Relaxed surfaces of CaAl2O4 (P21/c)

Miller indices refer to the conventional cell with roughly a = 8.0 Å, b = 8.6 Å, c = 10.2 Å, beta = 93.1°. A slab's termination, or an adsorbate's site, needn't be the most stable one. Unless it was free, the lattice is the bulk crystal's, which may come from another functional.

A (10-2) slab (48 Al, 24 Ca and 96 O atoms), relaxed in r2SCAN with the first 64 atoms held:
168
Lattice="8.6044 0 0 0 18.1428 0 0 0 28.5509" pbc="T T F"
Al 3.462 1.838 11.93
Al 0.84 10.91 11.93
Al 4.81 6.609 11.988
Al 8.096 15.68 11.988
Al 0.508 2.463 12.086
Al 7.764 7.233 12.143
Al 3.794 11.534 12.086
Al 5.142 16.305 12.143
O 7.247 8.838 12.636
O 5.66 17.909 12.636
O 8.47 3.994 12.659
O 6.404 6.255 12.689
O 4.436 13.065 12.659
O 6.503 15.327 12.689
O 0.647 6.638 12.886
O 3.655 15.709 12.886
Ca 6.145 3.927 13.133
Ca 6.762 12.998 13.133
O 3.73 6.99 13.311
O 0.572 16.061 13.311
O 0.669 1.31 13.398
O 3.633 10.382 13.398
Ca 2.077 8.564 13.5
Ca 2.226 17.635 13.5
O 3.739 1.672 13.666
O 0.563 10.743 13.666
Al 0.481 5.147 13.833
Al 3.821 14.218 13.833
Al 5.233 0.769 14.002
Al 7.674 9.84 14.002
O 6.519 1.922 14.25
O 6.388 10.993 14.25
O 2.086 4.632 14.301
O 2.217 13.703 14.301
Al 3.372 5.785 14.549
Al 0.93 14.856 14.549
Al 8.124 1.407 14.718
Al 4.783 10.478 14.718
O 4.865 4.882 14.885
O 8.042 13.953 14.885
Ca 6.379 7.061 15.051
Ca 6.528 16.133 15.051
O 7.936 5.243 15.153
O 8.033 8.635 15.24
O 4.971 14.315 15.153
O 4.874 17.707 15.24
Ca 2.46 2.627 15.418
Ca 1.842 11.698 15.418
O 4.949 8.987 15.665
O 7.957 18.059 15.665
O 2.201 0.299 15.862
O 0.134 2.56 15.892
O 2.945 6.787 15.915
O 2.101 9.37 15.862
O 4.168 11.631 15.892
O 1.358 15.858 15.915
Al 3.462 8.392 16.408
Al 0.84 17.463 16.408
Al 8.096 4.091 16.465
Al 4.81 13.163 16.465
Al 5.142 4.716 16.621
Al 0.508 9.016 16.563
Al 7.764 13.787 16.621
Al 3.794 18.088 16.563
O 5.86 0.834 6.767
O 7.047 9.905 6.767
Al 7.274 0.465 7.735
Al 5.633 9.536 7.735
Al 4.953 1.644 8.065
Al 7.954 10.716 8.065
O 5.581 7.813 8.276
O 7.325 16.885 8.276
O 0.371 0.598 8.359
O 3.931 9.669 8.359
O 4.091 3.134 8.651
O 0.211 12.206 8.651
O 3.843 0.496 8.812
O 6.6 1.842 8.835
Ca 7.131 6.277 8.764
O 0.459 9.567 8.812
O 6.306 10.913 8.835
Ca 5.776 15.349 8.764
Ca 1.921 2.196 9.007
Ca 2.381 11.268 9.007
O 0.468 4.027 9.11
O 3.834 13.099 9.11
Al 4.046 8.087 9.274
Al 0.256 17.158 9.274
O 2.418 7.403 9.544
O 1.884 16.475 9.544
Al 7.621 3.168 9.566
Al 5.286 12.24 9.566
O 6.413 4.435 9.746
O 6.494 13.506 9.746
Al 1.018 8.393 9.966
Al 3.284 17.465 9.966
Al 4.797 3.858 10.128
Al 8.11 12.93 10.128
O 8.24 7.298 10.412
O 4.666 16.37 10.412
Ca 6.457 0.582 10.784
O 8.051 2.053 10.841
Ca 1.73 5.264 10.752
O 4.898 7.931 10.833
Ca 6.45 9.653 10.784
O 4.855 11.125 10.841
Ca 2.572 14.336 10.752
O 8.009 17.002 10.833
O 4.109 5.191 11.098
O 0.193 14.262 11.098
O 4.973 2.537 11.329
O 7.933 11.608 11.329
O 2.955 0.235 11.428
O 2.111 2.84 11.351
O 1.347 9.306 11.428
O 2.191 11.911 11.351
O 5.649 6.319 17.123
O 7.258 15.39 17.123
O 6.493 3.714 17.2
O 3.631 4.017 17.222
O 6.414 12.785 17.2
O 0.671 13.088 17.222
O 4.495 1.363 17.453
O 8.411 10.434 17.453
O 0.553 4.501 17.71
O 0.596 7.694 17.717
O 3.749 13.572 17.71
O 3.706 16.766 17.717
Ca 6.874 1.289 17.799
Ca 2.148 5.972 17.767
Ca 6.033 10.361 17.799
Ca 2.155 15.043 17.767
O 3.938 8.327 18.139
O 0.364 17.398 18.139
Al 3.808 2.695 18.423
Al 0.495 11.767 18.423
Al 5.321 7.232 18.585
Al 7.586 16.303 18.585
O 2.192 2.119 18.805
O 2.111 11.191 18.805
Al 0.983 3.385 18.985
O 6.721 8.222 19.007
Al 3.319 12.457 18.985
O 6.186 17.293 19.007
Al 8.349 7.538 19.277
Al 4.558 16.61 19.277
O 8.136 2.526 19.441
O 4.77 11.598 19.441
Ca 6.684 4.358 19.544
Ca 6.223 13.429 19.544
O 2.004 4.712 19.716
O 4.761 6.058 19.739
O 2.298 13.783 19.716
O 8.145 15.129 19.739
Ca 1.474 0.277 19.787
Ca 2.828 9.348 19.787
O 4.513 3.419 19.899
O 8.393 12.491 19.899
O 8.234 5.956 20.192
O 4.673 15.027 20.192
O 1.279 7.812 20.275
O 3.023 16.883 20.275
Al 3.652 4.909 20.486
Al 0.651 13.981 20.486
Al 1.33 6.089 20.816
Al 2.972 15.16 20.816
O 2.745 5.72 21.783
O 1.557 14.791 21.783
